Relaxed structures from a DFT study of interstitial H at the Ga core of the 90° Shockley partial in GaAs (F-43m)

They can include metastable forms and reference structures, such as a clean host or a free molecule. Learned potentials proposed many of the starting structures, and made any amorphous part.

The defect in the dipole's cell (As288Ga288H, net moment 1 μB), relaxed in r2SCAN:
577
Lattice="19.6274 -19.6999 0.0151 21.968 19.6999 -0.0305 0 0 16.0337" pbc="T T T"
As 20.432 -16.824 0.023
Ga 22.716 -15.99 0.022
As 15.678 -13.531 0.018
As 22.621 -13.535 0.012
Ga 17.998 -12.709 0.017
Ga 24.899 -12.671 0.007
As 10.98 -10.253 0.024
As 17.967 -10.249 0.011
Ga 20.286 -9.433 0.007
As 20.322 -6.974 0.006
Ga 22.64 -6.151 -0.001
Ga 29.507 -6.199 0.008
Ga 8.595 -6.127 0.019
Ga 15.703 -6.142 0.003
As 8.505 -3.665 0.018
As 15.833 -3.685 -0.002
As 22.762 -3.692 -0.004
As 29.564 -3.744 -0.004
Ga 3.81 -2.872 0.024
Ga 18.193 -2.867 0.001
As 18.538 -0.423 0.004
Ga 1.126 0.42 0.046
As 35.448 2.824 0.013
As 21.146 2.874 -0.006
As 14.37 3.005 0
Ga 23.479 3.708 -0.011
Ga 37.756 3.709 0
Ga 16.654 3.758 0.002
As 30.604 6.1 0.022
As 16.715 6.192 0.003
As 23.585 6.163 -0.005
Ga 19.01 6.998 -0.003
Ga 25.917 6.973 -0.002
Ga 32.94 6.955 0.001
As 19.024 9.443 0.001
As 25.948 9.435 -0.002
Ga 14.434 10.214 0.019
Ga 21.323 10.265 -0.005
Ga 28.274 10.256 0.008
As 21.281 12.718 -0.004
As 28.246 12.722 -0.005
Ga 16.688 13.473 -0.01
Ga 23.584 13.539 -0.007
As 23.476 15.994 -0.011
Ga 18.849 16.801 -0.011
As 3.463 -0.418 0.093
Ga 7.906 0.444 0.05
Ga 30.597 3.611 0.064
As 14.404 12.649 0.055
Ga 31.878 -3.015 0.185
Ga 13.9 0.623 0.281
As 32.437 -0.626 0.679
Ga 11.666 0.614 1.344
As 34.709 -0.612 1.763
Ga 12.179 -6.06 1.95
As 12.247 -3.575 1.864
As 28.774 -0.475 1.917
Ga 24.329 0.425 1.925
As 10.979 2.932 1.915
As 16.98 -16.818 2.026
Ga 19.281 -15.985 2.027
As 19.167 -13.532 2.018
As 26.046 -13.499 1.992
Ga 14.468 -12.747 2.022
Ga 21.47 -12.713 2.014
As 14.464 -10.263 2.014
As 21.437 -10.258 2.008
As 28.306 -10.254 1.988
Ga 30.617 -9.505 1.998
Ga 9.817 -9.394 2.031
Ga 16.798 -9.434 2.018
Ga 23.737 -9.43 2.007
As 30.605 -7.081 1.999
As 16.838 -6.965 2.021
As 23.767 -6.98 2.002
As 9.828 -6.9 2.019
Ga 19.175 -6.152 2.012
Ga 26.073 -6.174 1.994
As 5.028 -3.672 2.033
As 19.304 -3.692 2.016
As 26.164 -3.719 1.986
Ga 35.103 -3.029 2.01
Ga 21.642 -2.857 1.996
Ga 28.469 -2.932 1.994
Ga 14.692 -2.809 1.982
As 21.972 -0.41 1.982
Ga 17.509 0.417 2.033
Ga 39.267 0.428 1.995
As 4.238 2.874 2.006
As 17.724 2.873 2.006
As 24.641 2.872 1.981
Ga 34.154 3.566 2.011
Ga 20.028 3.704 2.002
Ga 27.016 3.663 1.988
Ga 6.485 3.764 1.976
Ga 13.222 3.83 1.976
As 27.091 6.135 1.995
As 34.1 6.071 1.998
As 13.276 6.244 2.003
As 20.131 6.159 2.002
Ga 29.439 6.94 2.032
Ga 8.703 7.02 1.952
Ga 15.582 6.992 2.008
Ga 22.441 6.988 2.001
As 15.583 9.425 2.02
As 22.474 9.446 2.002
As 29.463 9.429 2.011
Ga 17.872 10.249 2.008
Ga 24.789 10.269 2.002
As 17.828 12.695 2.01
As 24.762 12.73 2
Ga 20.114 13.526 2.001
Ga 27.08 13.565 2.004
As 20.001 15.978 1.995
Ga 22.28 16.815 1.99
As 21.96 19.273 1.996
Ga 32.891 -6.302 2.102
Ga 7.347 -2.794 2.065
As 15.22 -0.399 2.066
Ga 4.659 0.428 2.072
As 31.706 2.766 2.118
As 32.853 -3.876 2.211
As 7.048 -0.335 2.19
Ga 31.028 0.383 2.394
As 11.77 -0.368 3.653
Ga 11.189 -2.756 3.919
As 38.067 -0.431 3.934
Ga 27.651 0.394 3.891
Ga 35.677 0.403 3.928
Ga 9.859 3.811 3.938
As 9.849 6.238 3.944
As 20.436 -16.825 4.028
Ga 22.724 -15.993 4.027
As 15.671 -13.545 4.022
As 22.615 -13.544 4.017
Ga 17.992 -12.72 4.02
Ga 24.904 -12.718 4.01
As 10.981 -10.265 4.028
As 17.967 -10.26 4.016
As 24.862 -10.274 4.007
Ga 27.157 -9.476 3.997
Ga 13.303 -9.391 4.01
Ga 20.285 -9.441 4.012
As 20.324 -6.984 4.01
As 27.154 -7.046 4
As 13.323 -6.901 3.989
Ga 29.464 -6.334 4.002
Ga 22.637 -6.154 4.004
Ga 15.68 -6.111 4.023
Ga 8.672 -6.008 4.029
As 29.455 -3.922 3.983
As 36.22 -3.758 4.044
As 22.755 -3.7 3.997
As 15.779 -3.643 4.033
As 8.7 -3.496 4.031
Ga 3.78 -2.879 4.022
Ga 25.07 -2.878 3.987
Ga 18.162 -2.847 4.017
As 3.443 -0.423 4.015
As 25.347 -0.425 3.964
Ga 1.12 0.42 4.006
Ga 20.875 0.423 4.019
As 28.152 2.821 4.014
As 14.293 2.872 3.96
As 21.16 2.873 4.001
As 35.41 2.852 4.004
As 7.578 2.999 3.994
Ga 16.589 3.69 4.003
Ga 23.494 3.701 3.991
Ga 37.745 3.694 3.99
As 16.685 6.144 4.011
As 23.6 6.163 3.998
Ga 32.941 6.939 4.011
Ga 12.14 7.023 4.004
Ga 18.985 6.969 4.006
Ga 25.932 6.983 3.998
As 12.13 9.446 4.006
As 19.01 9.421 4.009
As 25.972 9.454 4
Ga 14.44 10.199 4.033
Ga 21.309 10.253 4.006
Ga 28.302 10.295 4.009
As 21.268 12.708 4.005
As 28.307 12.781 4.001
Ga 16.681 13.494 4.022
Ga 23.57 13.531 4
As 23.453 15.985 3.994
Ga 18.839 16.817 3.992
As 18.526 -0.405 4.076
Ga 14.068 0.399 4.054
Ga 30.573 3.61 4.115
As 30.596 6.097 4.062
As 14.418 12.624 4.07
Ga 31.669 -3.048 4.209
Ga 8.082 0.612 4.281
As 31.144 -0.643 4.683
Ga 10.315 0.604 5.333
As 28.857 -0.635 5.745
As 10.948 2.925 5.911
As 16.951 -16.827 6.029
Ga 19.26 -15.999 6.027
As 19.154 -13.543 6.027
As 26.042 -13.502 6.025
Ga 14.503 -12.706 6.028
Ga 21.46 -12.723 6.021
As 21.425 -10.268 6.019
As 28.306 -10.261 6
As 14.482 -10.236 6.012
Ga 30.608 -9.482 6.025
Ga 9.818 -9.4 6.032
Ga 16.812 -9.426 6.019
Ga 23.726 -9.445 6.009
As 30.597 -7.058 6.03
As 16.852 -6.965 6.012
As 23.749 -6.996 6.01
As 9.828 -6.906 6.029
Ga 19.185 -6.153 6.013
Ga 26.054 -6.207 6.006
Ga 12.173 -6.055 6.012
As 26.117 -3.761 5.999
As 4.997 -3.705 6.015
As 19.316 -3.697 6.007
As 12.228 -3.566 6.011
Ga 28.417 -3.037 5.969
Ga 21.652 -2.864 6.005
Ga 35.054 -2.92 6.033
Ga 7.3 -2.816 6.009
As 34.746 -0.462 5.979
As 21.988 -0.418 6.012
Ga 4.468 0.417 6.049
Ga 24.307 0.434 5.989
Ga 39.224 0.414 5.957
As 4.231 2.878 6.017
As 17.702 2.868 6.011
As 24.625 2.879 6.003
Ga 13.239 3.72 5.971
Ga 20.021 3.691 6.002
Ga 26.985 3.691 5.995
Ga 34.23 3.68 6.047
Ga 6.491 3.761 6.016
As 20.126 6.15 6.007
As 34.152 6.147 6.016
As 13.261 6.167 5.99
As 27.081 6.154 6.009
Ga 8.706 7.005 5.963
Ga 15.559 6.967 6.016
Ga 22.439 6.975 6.002
Ga 29.426 6.966 6.044
As 15.574 9.407 6.035
As 22.47 9.433 6.006
As 29.458 9.445 6.021
Ga 17.866 10.235 6.013
Ga 24.785 10.253 6.004
As 17.828 12.681 6.018
As 24.75 12.712 6.001
Ga 20.108 13.533 6.006
Ga 27.064 13.54 5.997
As 19.996 15.989 6.001
Ga 22.277 16.824 5.996
As 21.957 19.282 5.969
Ga 32.892 -6.285 6.08
As 32.848 -3.861 6.149
Ga 14.642 -2.781 6.059
As 6.747 -0.404 6.071
Ga 17.334 0.423 6.073
As 31.898 2.829 6.124
As 14.939 -0.332 6.203
Ga 32.466 0.431 6.408
As 10.201 -0.385 7.648
Ga 10.812 -2.777 7.915
As 25.502 -0.425 7.93
Ga 27.899 0.406 7.879
Ga 9.874 3.782 7.921
As 20.422 -16.828 8.033
Ga 22.708 -15.995 8.024
As 15.675 -13.537 8.035
As 22.615 -13.541 8.025
Ga 17.993 -12.713 8.034
Ga 24.895 -12.682 8.014
As 10.981 -10.257 8.041
As 17.965 -10.251 8.028
As 24.868 -10.244 8.016
Ga 27.172 -9.452 8.005
Ga 13.312 -9.418 8.02
Ga 20.284 -9.435 8.024
As 20.32 -6.976 8.023
As 27.182 -7.011 8.012
As 13.353 -6.942 7.995
Ga 22.637 -6.153 8.017
Ga 29.482 -6.227 8.028
Ga 8.593 -6.125 8.032
Ga 15.703 -6.142 8.019
As 29.516 -3.788 8.011
As 36.203 -3.763 8.025
As 8.502 -3.666 8.026
As 15.833 -3.685 8.012
As 22.76 -3.694 8.013
Ga 3.8 -2.877 8.028
Ga 18.194 -2.867 8.017
Ga 25.081 -2.866 8.002
As 18.543 -0.424 8.015
As 38.196 -0.433 7.993
Ga 1.086 0.413 8.033
Ga 7.911 0.416 8.033
Ga 20.863 0.423 7.997
Ga 35.867 0.355 8
As 28.191 2.848 7.974
As 35.437 2.815 8.031
As 7.632 2.887 7.996
As 21.147 2.872 8.01
As 14.366 3.002 8.008
Ga 23.48 3.705 8.006
Ga 37.741 3.701 8.018
Ga 16.65 3.756 8.015
As 30.604 6.1 8.043
As 9.844 6.21 7.962
As 16.713 6.19 8.02
As 23.586 6.16 8.011
Ga 32.942 6.949 8.024
Ga 12.143 6.987 7.99
Ga 19.007 6.997 8.013
Ga 25.917 6.971 8.015
As 12.134 9.415 8
As 19.021 9.442 8.018
As 25.948 9.433 8.014
Ga 14.429 10.218 8.038
Ga 21.32 10.265 8.01
Ga 28.274 10.254 8.026
As 21.275 12.718 8.009
As 28.245 12.72 8.011
Ga 16.674 13.496 8.014
Ga 23.577 13.538 8.005
As 23.466 15.992 7.999
Ga 18.831 16.808 8.006
As 3.42 -0.427 8.068
Ga 30.596 3.61 8.089
As 14.396 12.654 8.077
Ga 31.801 -3.01 8.178
Ga 13.905 0.62 8.291
As 32.283 -0.659 8.578
Ga 11.655 0.624 9.317
As 12.241 -3.564 9.87
As 34.677 -0.523 9.928
Ga 24.331 0.422 9.944
As 10.985 2.936 9.902
As 16.974 -16.823 10.041
Ga 19.273 -15.989 10.039
As 19.165 -13.535 10.034
As 26.042 -13.503 10.005
Ga 14.468 -12.75 10.041
Ga 21.467 -12.715 10.028
As 14.465 -10.265 10.03
As 21.434 -10.261 10.025
As 28.308 -10.263 10.005
Ga 30.617 -9.502 10.014
Ga 9.818 -9.395 10.048
Ga 16.798 -9.435 10.035
Ga 23.734 -9.434 10.023
As 30.607 -7.079 10.017
As 16.839 -6.965 10.038
As 23.762 -6.984 10.021
As 9.828 -6.9 10.032
Ga 19.175 -6.152 10.029
Ga 26.066 -6.179 10.014
Ga 12.177 -6.053 9.965
As 5.011 -3.685 10.044
As 19.306 -3.692 10.033
As 26.155 -3.725 10.01
Ga 21.643 -2.858 10.015
Ga 28.458 -2.938 10.014
Ga 35.102 -2.921 10.04
Ga 14.691 -2.814 9.997
As 28.75 -0.481 9.96
As 21.973 -0.41 9.999
Ga 17.519 0.417 10.045
Ga 39.275 0.42 10.007
As 4.225 2.873 10.015
As 17.724 2.873 10.019
As 24.642 2.87 9.999
Ga 34.168 3.551 10.042
Ga 20.028 3.703 10.017
Ga 27.018 3.662 10.006
Ga 6.473 3.761 9.959
Ga 13.229 3.83 9.986
As 27.092 6.134 10.013
As 34.102 6.062 10.021
As 13.275 6.245 10.016
As 20.131 6.157 10.017
Ga 8.704 7.008 9.963
Ga 15.581 6.995 10.024
Ga 22.44 6.987 10.016
As 15.581 9.428 10.037
As 22.471 9.444 10.016
As 29.464 9.427 10.03
Ga 17.87 10.253 10.022
Ga 24.786 10.265 10.016
As 17.826 12.698 10.021
As 24.755 12.725 10.013
Ga 20.112 13.528 10.014
Ga 27.071 13.554 10.017
As 19.999 15.978 10.005
Ga 22.277 16.814 10.001
As 21.964 19.271 10.005
Ga 32.886 -6.261 10.117
Ga 7.333 -2.835 10.071
As 6.947 -0.38 10.119
As 15.232 -0.405 10.068
Ga 4.577 0.422 10.051
As 31.716 2.747 10.132
Ga 29.442 6.936 10.053
As 32.856 -3.834 10.2
Ga 31.022 0.361 10.374
As 11.804 -0.382 11.66
Ga 11.193 -2.769 11.939
Ga 27.635 0.398 11.92
Ga 35.822 0.401 11.906
Ga 9.877 3.78 11.919
As 20.432 -16.825 12.043
Ga 22.717 -15.991 12.04
As 15.681 -13.539 12.04
As 22.613 -13.542 12.033
Ga 17.998 -12.715 12.037
Ga 24.901 -12.716 12.023
As 10.981 -10.265 12.045
As 17.971 -10.257 12.034
As 24.863 -10.273 12.023
Ga 27.16 -9.478 12.012
Ga 13.303 -9.392 12.025
Ga 20.287 -9.439 12.03
As 20.325 -6.983 12.028
As 27.158 -7.046 12.017
As 13.324 -6.9 12.002
Ga 29.467 -6.329 12.017
Ga 22.637 -6.154 12.023
Ga 15.681 -6.112 12.04
Ga 8.67 -6.016 12.043
As 29.464 -3.917 12
As 36.234 -3.753 12.039
As 22.755 -3.7 12.018
As 15.78 -3.644 12.048
As 8.698 -3.498 12.041
Ga 3.777 -2.885 12.039
Ga 25.07 -2.879 12.011
Ga 18.164 -2.848 12.034
As 3.438 -0.427 12.036
As 25.337 -0.426 11.99
As 38.179 -0.428 12.005
Ga 1.119 0.419 12.023
Ga 20.875 0.423 12.036
As 28.153 2.821 12.033
As 35.437 2.846 12.036
As 14.297 2.873 11.973
As 21.159 2.874 12.017
As 7.564 3.047 12.013
Ga 16.595 3.692 12.018
Ga 23.493 3.702 12.007
Ga 37.752 3.702 12.011
As 16.687 6.145 12.025
As 9.846 6.215 11.962
As 23.599 6.164 12.014
Ga 32.943 6.938 12.027
Ga 12.138 7.018 12.016
Ga 18.987 6.969 12.02
Ga 25.931 6.984 12.013
As 12.128 9.443 12.022
As 19.011 9.42 12.021
As 25.97 9.455 12.016
Ga 14.437 10.209 12.046
Ga 21.309 10.253 12.021
Ga 28.302 10.293 12.025
As 21.269 12.707 12.018
As 28.303 12.78 12.016
Ga 16.685 13.503 12.032
Ga 23.569 13.529 12.015
As 23.451 15.983 12.009
Ga 18.859 16.819 12.014
As 18.526 -0.405 12.093
Ga 14.107 0.397 12.059
Ga 30.583 3.59 12.127
As 30.601 6.084 12.081
As 14.418 12.637 12.077
Ga 31.681 -3.039 12.212
Ga 7.698 0.651 12.195
H 9.275 0.454 12.623
As 31.177 -0.636 12.721
Ga 10.714 0.615 13.569
As 28.874 -0.62 13.759
As 34.827 -0.464 13.944
As 10.959 2.992 13.944
Ga 19.27 -15.993 14.05
As 19.162 -13.537 14.045
As 26.04 -13.488 14.045
Ga 14.507 -12.704 14.041
Ga 21.465 -12.719 14.041
As 21.43 -10.264 14.036
As 28.311 -10.261 14.015
As 14.484 -10.234 14.027
Ga 30.612 -9.477 14.042
Ga 9.817 -9.401 14.047
Ga 16.814 -9.425 14.035
Ga 23.731 -9.44 14.026
As 16.853 -6.964 14.029
As 23.755 -6.992 14.027
As 30.606 -7.049 14.045
As 9.827 -6.906 14.046
Ga 19.186 -6.152 14.031
Ga 26.061 -6.2 14.022
Ga 12.175 -6.067 14.028
As 26.133 -3.755 14.019
As 4.997 -3.704 14.035
As 19.314 -3.697 14.025
As 12.237 -3.575 14.025
Ga 28.435 -3.02 13.984
Ga 21.65 -2.864 14.023
Ga 35.088 -2.927 14.03
Ga 7.31 -2.841 14.024
As 21.98 -0.417 14.032
Ga 24.296 0.438 14.009
Ga 39.31 0.424 13.995
As 4.224 2.881 14.035
As 17.703 2.87 14.029
As 24.623 2.882 14.02
Ga 13.276 3.741 13.992
Ga 20.022 3.693 14.019
Ga 26.983 3.696 14.008
As 13.267 6.18 14.007
As 20.126 6.151 14.024
As 27.08 6.158 14.025
As 34.155 6.152 14.033
Ga 8.71 7.003 13.981
Ga 15.568 6.974 14.03
Ga 22.44 6.977 14.018
As 15.577 9.412 14.047
As 22.47 9.435 14.022
As 29.458 9.444 14.036
Ga 17.872 10.232 14.026
Ga 24.786 10.254 14.021
As 17.837 12.676 14.024
As 24.75 12.714 14.018
Ga 20.118 13.528 14.025
Ga 27.065 13.539 14.015
As 20.011 15.982 14.019
Ga 22.291 16.821 14.02
As 22.017 19.283 14.017
As 16.966 -16.823 14.052
Ga 32.902 -6.277 14.095
Ga 14.651 -2.781 14.076
As 6.739 -0.417 14.131
Ga 4.448 0.42 14.079
Ga 17.338 0.425 14.093
As 31.919 2.815 14.149
Ga 34.248 3.687 14.055
Ga 6.475 3.78 14.057
Ga 29.426 6.963 14.056
As 32.872 -3.846 14.157
As 14.942 -0.33 14.223
Ga 32.582 0.428 14.418
As 10.197 -0.415 15.724
Ga 10.83 -2.821 15.938
As 25.498 -0.422 15.944
Ga 27.893 0.413 15.884
Ga 35.931 0.382 15.923
As 24.877 -10.231 16.033
Ga 13.313 -9.421 16.036
Ga 27.183 -9.436 16.019
As 27.202 -6.99 16.027
As 13.355 -6.946 16.013
As 36.226 -3.788 16.023
Ga 25.083 -2.863 16.016
As 38.235 -0.435 16.005
Ga 20.857 0.426 16.017
As 7.631 2.907 16.022
As 28.189 2.853 15.987
Ga 9.875 3.794 15.985
As 9.846 6.219 15.984
Ga 12.148 6.99 16.013
As 12.136 9.417 16.016
